Relaxed surfaces of ZnMg2As3Rb3 (Cmcm)

Miller indices refer to the conventional cell with roughly a = 13.0 Å, b = 7.5 Å, c = 10.3 Å. A slab's termination, or an adsorbate's site, needn't be the most stable one. Unless it was free, the lattice is the bulk crystal's, which may come from another functional.

A (001) slab (12 As, 8 Mg, 12 Rb and 4 Zn atoms), relaxed in r2SCAN+rVV10:
36
Lattice="7.5487 0 0 0.0064 13.071 0 0 0 26.4431" pbc="T T F"
Rb 4.189 2.201 8.123
Rb 4.007 10.876 8.114
Rb 4.227 6.525 8.179
Mg 1.201 2.187 10.196
As 2.644 4.36 10.214
Mg 1.184 6.522 10.242
As 2.544 13.021 10.231
As 2.539 8.756 10.257
Zn 1.27 10.893 10.338
Zn 5.099 4.36 10.662
Mg 5.125 8.718 10.732
Mg 5.131 13.061 10.679
As 6.278 2.258 10.809
As 6.439 10.89 10.812
As 6.277 6.452 10.957
Rb 0.222 0.067 13.223
Rb 3.645 2.261 13.175
Rb 3.556 6.468 13.22
Rb 0.26 8.715 13.236
Rb 3.524 10.891 13.207
Rb 0.132 4.275 13.268
As 5.049 0.084 15.486
As 5.048 4.277 15.634
As 4.894 8.717 15.631
Mg 6.207 10.889 15.711
Zn 6.227 2.175 15.782
Mg 6.202 6.545 15.764
Zn 2.514 8.714 16.106
Mg 2.594 0.013 16.201
As 1.134 2.176 16.229
Mg 2.577 4.348 16.247
As 1.24 6.586 16.212
As 1.245 10.851 16.186
Rb 7.1 0.011 18.264
Rb 7.137 4.335 18.32
Rb 7.325 8.73 18.329

A (001) slab (24 As, 16 Mg, 24 Rb and 8 Zn atoms), relaxed in r2SCAN+rVV10 with the first 42 atoms held:
72
Lattice="7.5487 0 0 0.0064 13.071 0 0 0 36.9863" pbc="T T F"
Rb 0 0 13.222
Rb 3.831 2.211 13.222
Rb 7.495 4.325 13.222
Rb 3.778 6.535 13.222
Rb 0.06 8.746 13.222
Rb 3.724 10.86 13.222
Mg 2.518 0.007 15.857
As 5.068 0.067 15.857
As 1.184 2.181 15.857
Zn 6.291 2.18 15.857
As 5.068 4.299 15.857
Mg 2.511 4.359 15.857
Mg 6.296 6.542 15.857
As 1.297 6.602 15.857
Zn 2.52 8.715 15.857
As 4.961 8.716 15.857
As 1.297 10.835 15.857
Mg 6.289 10.894 15.857
Rb 0 0 18.493
Rb 3.831 2.211 18.493
Rb 7.495 4.325 18.493
Rb 3.778 6.535 18.493
Rb 0.06 8.746 18.493
Rb 3.724 10.86 18.493
Mg 1.266 2.177 21.129
As 6.258 2.236 21.129
As 2.594 4.355 21.129
Zn 5.035 4.356 21.129
Mg 1.259 6.529 21.129
As 6.258 6.469 21.129
Mg 5.044 8.712 21.129
As 2.487 8.772 21.129
Zn 1.264 10.891 21.129
As 6.372 10.89 21.129
As 2.487 13.004 21.129
Mg 5.037 13.064 21.129
Rb 0 0 23.765
Rb 3.831 2.211 23.765
Rb 7.495 4.325 23.765
Rb 3.778 6.535 23.765
Rb 0.06 8.746 23.765
Rb 3.724 10.86 23.765
Rb 3.84 10.897 8.041
Rb 4.052 2.233 8.09
Rb 4.084 6.479 8.108
Mg 1.184 2.183 10.268
As 2.606 4.359 10.286
Mg 1.177 6.53 10.271
As 2.51 8.764 10.253
Zn 1.246 10.891 10.346
As 2.511 13.016 10.282
Zn 5.058 4.36 10.588
Mg 5.103 8.721 10.561
Mg 5.102 13.063 10.551
As 6.236 2.257 10.709
As 6.396 10.892 10.666
As 6.238 6.459 10.784
As 5.088 0.077 26.202
As 5.09 4.278 26.277
As 4.937 8.715 26.321
Zn 6.268 2.176 26.398
Mg 6.231 6.544 26.435
Mg 6.23 10.885 26.425
Zn 2.538 8.715 26.641
Mg 2.601 0.006 26.715
As 1.171 2.177 26.7
Mg 2.593 4.353 26.718
As 1.273 6.591 26.704
As 1.274 10.842 26.733
Rb 7.242 0.056 28.879
Rb 7.274 4.302 28.896
Rb 7.492 8.709 28.945
